Relaxed structures from a DFT study of 2,2,6,6-tetramethyl-3,5-heptanedione (enol) adsorbed on TiN(111), with a full layer of NH in the places of the next N

They can include metastable forms and reference structures, such as a clean host or a free molecule. Learned potentials proposed many of the starting structures, and made any amorphous part.

A slab (C11H39N76O21Ti76), relaxed in rev-vdW-DF2 with the first 76 atoms held:
223
Lattice="13.0385 0 0 -6.5193 11.2917 0 0 0 34.0476" pbc="T T F"
O 1.715 0.198 5.007
O 6.863 0.792 5.007
O 12.009 1.387 5.007
O 4.118 1.981 5.007
O 9.264 2.576 5.007
O 1.373 3.169 5.007
O 6.519 3.764 5.007
O -1.373 4.358 5.007
O 3.774 4.953 5.007
O 8.921 5.547 5.007
O 1.029 6.142 5.007
O 6.177 6.735 5.007
O -1.715 7.329 5.007
O 3.431 7.924 5.007
O -4.46 8.518 5.007
O 0.686 9.113 5.007
O 5.833 9.707 5.007
O -2.059 10.301 5.007
O 3.088 10.895 5.007
Ti 3.431 0.397 5.958
Ti 8.578 0.99 5.958
Ti 0.686 1.585 5.958
Ti 5.833 2.179 5.958
Ti 10.979 2.773 5.958
Ti 3.088 3.368 5.958
Ti 8.234 3.962 5.958
Ti 0.344 4.556 5.958
Ti 5.49 5.15 5.958
Ti -2.401 5.745 5.958
Ti 2.745 6.339 5.958
Ti 7.892 6.934 5.958
Ti 0 7.527 5.958
Ti 5.147 8.122 5.958
Ti -2.745 8.716 5.958
Ti 2.401 9.311 5.958
Ti -5.49 9.905 5.958
Ti -0.344 10.5 5.958
Ti 4.804 11.094 5.958
N 0 0 7.18
N 5.147 0.595 7.18
N 10.293 1.189 7.18
N 2.401 1.782 7.18
N 7.549 2.377 7.18
N -0.344 2.971 7.18
N 4.804 3.566 7.18
N 9.951 4.16 7.18
N 2.059 4.755 7.18
N 7.205 5.348 7.18
N -0.686 5.943 7.18
N 4.46 6.537 7.18
N -3.431 7.132 7.18
N 1.715 7.726 7.18
N 6.863 8.321 7.18
N -1.029 8.915 7.18
N 4.118 9.508 7.18
N -3.774 10.103 7.18
N 1.373 10.697 7.18
Ti 1.715 0.198 8.401
Ti 6.863 0.792 8.401
Ti 12.009 1.387 8.401
Ti 4.118 1.981 8.401
Ti 9.264 2.576 8.401
Ti 1.373 3.169 8.401
Ti 6.519 3.764 8.401
Ti -1.373 4.358 8.401
Ti 3.774 4.953 8.401
Ti 8.921 5.547 8.401
Ti 1.029 6.142 8.401
Ti 6.177 6.735 8.401
Ti -1.715 7.329 8.401
Ti 3.431 7.924 8.401
Ti -4.46 8.518 8.401
Ti 0.686 9.113 8.401
Ti 5.833 9.707 8.401
Ti -2.059 10.301 8.401
Ti 3.088 10.895 8.401
N 3.432 0.397 9.624
N 8.578 0.992 9.622
N 0.686 1.585 9.623
N 5.833 2.179 9.623
N 10.98 2.774 9.623
N 3.089 3.368 9.624
N 8.235 3.963 9.624
N 0.343 4.557 9.623
N 5.491 5.15 9.623
N -2.401 5.745 9.623
N 2.746 6.339 9.622
N 7.893 6.934 9.622
N 0 7.527 9.622
N 5.148 8.122 9.622
N -2.744 8.717 9.623
N 2.403 9.31 9.621
N -5.489 9.905 9.623
N -0.344 10.5 9.622
N 4.804 11.094 9.622
Ti 0 -0.001 10.848
Ti 10.297 1.19 10.847
Ti 2.404 1.782 10.849
Ti 7.55 2.379 10.848
Ti -0.342 2.973 10.849
Ti 9.952 4.162 10.849
Ti 2.059 4.756 10.846
Ti 7.208 5.35 10.847
Ti -0.685 5.944 10.849
Ti 4.462 6.538 10.845
Ti -3.43 7.133 10.848
Ti 1.716 7.725 10.847
Ti 6.863 8.319 10.85
Ti -1.028 8.913 10.846
Ti 4.12 9.508 10.843
Ti -3.774 10.102 10.845
Ti 1.374 10.695 10.84
Ti 5.148 0.595 10.852
Ti 4.806 3.565 10.853
N 1.718 0.197 12.066
N 6.861 0.793 12.064
N 12.007 1.387 12.068
N 4.12 1.98 12.073
N 9.265 2.577 12.066
N 1.372 3.171 12.065
N 6.52 3.762 12.07
N -1.374 4.357 12.069
N 3.773 4.955 12.064
N 8.921 5.547 12.067
N 1.03 6.141 12.068
N 6.177 6.737 12.066
N -1.714 7.33 12.068
N 3.434 7.923 12.063
N -4.458 8.519 12.067
N 0.686 9.112 12.063
N 5.833 9.707 12.067
N -2.058 10.3 12.065
N 3.09 10.894 12.058
Ti 3.435 0.399 13.307
Ti 8.57 0.987 13.283
Ti 0.68 1.584 13.29
Ti 5.829 2.179 13.319
Ti 10.976 2.771 13.308
Ti 3.084 3.366 13.296
Ti 8.23 3.96 13.301
Ti 0.343 4.557 13.297
Ti 5.493 5.159 13.29
Ti -2.4 5.745 13.297
Ti 2.747 6.338 13.301
Ti 7.896 6.936 13.298
Ti 0.004 7.527 13.301
Ti 5.149 8.126 13.299
Ti -2.739 8.718 13.299
Ti 2.404 9.31 13.286
Ti -5.484 9.905 13.297
Ti -0.332 10.495 13.294
Ti 4.805 11.09 13.299
N 0.003 0 14.377
N 5.15 0.59 14.38
N 10.286 1.182 14.371
N 2.395 1.783 14.377
N 7.55 2.374 14.384
N -0.343 2.969 14.38
N 4.801 3.572 14.372
N 9.948 4.159 14.384
N 2.06 4.752 14.383
N 7.206 5.35 14.381
N -0.686 5.942 14.381
N 4.462 6.537 14.383
N -3.43 7.13 14.382
N 1.719 7.727 14.378
N 6.865 8.321 14.38
N -1.025 8.916 14.382
N 4.115 9.51 14.381
N -3.771 10.104 14.385
N 1.377 10.697 14.37
H 5.219 0.479 15.396
H 10.211 1.124 15.388
H 2.355 1.772 15.399
H 7.59 2.345 15.408
H -0.318 2.974 15.404
H 4.777 3.658 15.389
H 9.932 4.195 15.407
H 2.057 4.759 15.408
H 7.22 5.373 15.405
H -0.682 5.949 15.405
H 4.464 6.55 15.407
H -3.423 7.138 15.405
H 1.729 7.755 15.402
H 6.863 8.324 15.404
H -1.016 8.927 15.406
H 4.068 9.496 15.404
H -3.761 10.098 15.409
H 1.461 10.68 15.391
H -6.49 11.283 15.4
H 4.276 2.034 16.501
H 10.781 2.559 16.691
H 4.787 11.275 16.76
H 6.053 3.982 17.006
H 0.625 11.03 17.545
C 4.133 1.967 17.589
O 2.116 10.95 17.585
O 6.226 0.227 17.667
H 3.84 0.936 17.828
C 10.822 2.531 17.791
C 11.315 0.066 17.857
C 8.922 0.84 17.948
H 3.306 2.638 17.871
C 6.561 1.466 17.996
C 7.895 1.825 18.096
H -1.173 2.717 18.094
C 5.738 3.849 18.053
H 12.343 0.297 18.177
H 10.215 3.363 18.178
H 4.848 4.472 18.227
C 10.368 1.169 18.346
H 4.511 10.379 18.268
C 5.401 2.379 18.354
H 8.152 2.839 18.384
H 6.539 4.231 18.703
C 10.395 1.215 19.891
C 5.151 2.205 19.87
H 4.918 1.157 20.109
H 11.423 1.409 20.235
H 4.296 2.828 20.176
H 10.063 0.257 20.318
H 9.745 2.011 20.282
H 6.031 2.509 20.456

A slab (C11H39N76O21Ti76), relaxed in vdW-DF2 with the first 76 atoms held:
223
Lattice="13.3432 0 0 -6.6716 11.5556 0 0 0 34.8432" pbc="T T F"
O 1.756 0.203 5.124
O 7.023 0.811 5.124
O 12.289 1.419 5.124
O 4.214 2.027 5.124
O 9.48 2.636 5.124
O 1.405 3.243 5.124
O 6.671 3.852 5.124
O -1.405 4.46 5.124
O 3.862 5.069 5.124
O 9.13 5.676 5.124
O 1.054 6.285 5.124
O 6.321 6.893 5.124
O -1.756 7.5 5.124
O 3.511 8.109 5.124
O -4.564 8.717 5.124
O 0.702 9.326 5.124
O 5.97 9.933 5.124
O -2.107 10.542 5.124
O 3.16 11.15 5.124
Ti 3.511 0.406 6.098
Ti 8.778 1.014 6.098
Ti 0.702 1.622 6.098
Ti 5.97 2.23 6.098
Ti 11.236 2.838 6.098
Ti 3.16 3.446 6.098
Ti 8.427 4.055 6.098
Ti 0.351 4.663 6.098
Ti 5.618 5.271 6.098
Ti -2.457 5.879 6.098
Ti 2.809 6.487 6.098
Ti 8.076 7.096 6.098
Ti 0 7.703 6.098
Ti 5.267 8.312 6.098
Ti -2.809 8.92 6.098
Ti 2.458 9.529 6.098
Ti -5.618 10.136 6.098
Ti -0.352 10.745 6.098
Ti 4.916 11.353 6.098
N 0 0 7.348
N 5.268 0.609 7.348
N 10.534 1.216 7.348
N 2.458 1.824 7.348
N 7.725 2.433 7.348
N -0.352 3.041 7.348
N 4.916 3.649 7.348
N 10.183 4.257 7.348
N 2.107 4.866 7.348
N 7.373 5.473 7.348
N -0.702 6.082 7.348
N 4.564 6.69 7.348
N -3.511 7.299 7.348
N 1.756 7.906 7.348
N 7.023 8.515 7.348
N -1.054 9.123 7.348
N 4.214 9.73 7.348
N -3.862 10.339 7.348
N 1.405 10.947 7.348
Ti 1.756 0.203 8.597
Ti 7.023 0.811 8.597
Ti 12.289 1.419 8.597
Ti 4.214 2.027 8.597
Ti 9.48 2.636 8.597
Ti 1.405 3.243 8.597
Ti 6.671 3.852 8.597
Ti -1.405 4.46 8.597
Ti 3.862 5.069 8.597
Ti 9.13 5.676 8.597
Ti 1.054 6.285 8.597
Ti 6.321 6.893 8.597
Ti -1.756 7.5 8.597
Ti 3.511 8.109 8.597
Ti -4.564 8.717 8.597
Ti 0.702 9.326 8.597
Ti 5.97 9.933 8.597
Ti -2.107 10.542 8.597
Ti 3.16 11.15 8.597
N 3.512 0.406 9.848
N 8.778 1.014 9.846
N 0.702 1.622 9.847
N 5.969 2.23 9.847
N 11.237 2.839 9.847
N 3.161 3.446 9.848
N 8.428 4.055 9.848
N 0.351 4.663 9.847
N 5.619 5.271 9.847
N -2.458 5.88 9.847
N 2.809 6.487 9.847
N 8.077 7.096 9.847
N 0 7.703 9.847
N 5.268 8.312 9.846
N -2.808 8.92 9.847
N 2.459 9.527 9.845
N -5.618 10.136 9.847
N -0.352 10.745 9.847
N 4.916 11.353 9.846
Ti 0.001 -0.001 11.101
Ti 5.269 0.609 11.106
Ti 10.538 1.218 11.099
Ti 2.459 1.823 11.102
Ti 7.726 2.435 11.101
Ti -0.35 3.042 11.103
Ti 4.918 3.648 11.104
Ti 10.184 4.259 11.101
Ti 2.107 4.867 11.099
Ti 7.377 5.475 11.1
Ti -0.702 6.083 11.102
Ti 4.565 6.691 11.098
Ti -3.51 7.3 11.101
Ti 1.755 7.905 11.1
Ti 7.023 8.513 11.103
Ti -1.053 9.121 11.1
Ti 4.215 9.73 11.096
Ti -3.863 10.338 11.099
Ti 1.406 10.945 11.094
N 1.758 0.202 12.346
N 7.022 0.811 12.344
N 12.289 1.419 12.346
N 9.481 2.637 12.344
N 1.404 3.244 12.345
N 6.672 3.851 12.348
N -1.406 4.46 12.347
N 3.861 5.071 12.343
N 9.13 5.677 12.346
N 1.054 6.284 12.347
N 6.321 6.894 12.345
N -1.755 7.501 12.347
N 3.513 8.108 12.343
N -4.563 8.718 12.347
N 0.702 9.325 12.343
N 5.969 9.933 12.346
N -2.106 10.541 12.346
N 3.161 11.148 12.337
N 4.215 2.026 12.35
Ti 3.514 0.408 13.621
Ti 8.772 1.011 13.599
Ti 0.697 1.621 13.611
Ti 5.966 2.231 13.631
Ti 11.233 2.837 13.619
Ti 3.156 3.444 13.609
Ti 8.424 4.054 13.617
Ti 0.351 4.663 13.614
Ti 5.622 5.278 13.606
Ti -2.458 5.879 13.614
Ti 2.81 6.485 13.618
Ti 8.08 7.099 13.614
Ti 0.003 7.703 13.617
Ti 5.268 8.315 13.616
Ti -2.804 8.922 13.615
Ti 2.459 9.528 13.603
Ti -5.613 10.137 13.614
Ti -0.341 10.742 13.616
Ti 4.917 11.349 13.612
N 0.001 -0.001 14.692
N 5.27 0.605 14.695
N 10.527 1.211 14.682
N 2.454 1.825 14.693
N 7.726 2.43 14.697
N -0.352 3.039 14.696
N 4.914 3.655 14.685
N 10.181 4.256 14.698
N 2.108 4.863 14.697
N 7.374 5.476 14.695
N -0.702 6.081 14.696
N 4.566 6.689 14.696
N -3.51 7.298 14.695
N 1.758 7.907 14.692
N 7.024 8.515 14.694
N -1.05 9.124 14.696
N 4.211 9.732 14.693
N -3.86 10.34 14.698
N 1.41 10.946 14.685
H 5.313 0.539 15.712
H 10.482 1.171 15.696
H 2.433 1.82 15.712
H 7.762 2.408 15.716
H -0.339 3.043 15.715
H 4.886 3.711 15.699
H 10.175 4.277 15.717
H 2.105 4.865 15.716
H 7.384 5.494 15.714
H -0.7 6.085 15.715
H 4.567 6.697 15.716
H -3.506 7.301 15.715
H 1.768 7.932 15.711
H 7.023 8.518 15.714
H -1.046 9.129 15.716
H 4.174 9.727 15.712
H -3.853 10.338 15.718
H 1.486 10.935 15.702
H -6.657 11.548 15.711
H 4.406 2.141 17.016
H 10.983 2.575 17.176
H 4.843 11.523 17.166
H 6.267 4.068 17.319
O 2.146 11.227 17.939
H 0.484 11.357 17.878
O 6.327 0.357 18.026
C 4.307 2.164 18.102
C 11.529 0.015 18.257
C 11.061 2.507 18.263
C 9.119 0.822 18.371
H 3.964 1.181 18.428
C 6.759 1.57 18.426
H 3.541 2.9 18.361
C 6.029 4.005 18.384
H -1.232 2.655 18.534
H 12.554 0.225 18.576
C 8.105 1.834 18.569
H 5.192 4.676 18.589
H 4.568 10.59 18.636
H 10.491 3.331 18.698
C 10.586 1.122 18.788
C 5.643 2.555 18.791
H 8.402 2.813 18.911
H 6.891 4.372 18.945
C 10.628 1.121 20.347
C 5.447 2.488 20.338
H 4.634 3.155 20.635
H 10.293 0.16 20.743
H 11.652 1.295 20.687
H 5.191 1.474 20.652
H 9.992 1.905 20.766
H 6.355 2.794 20.863
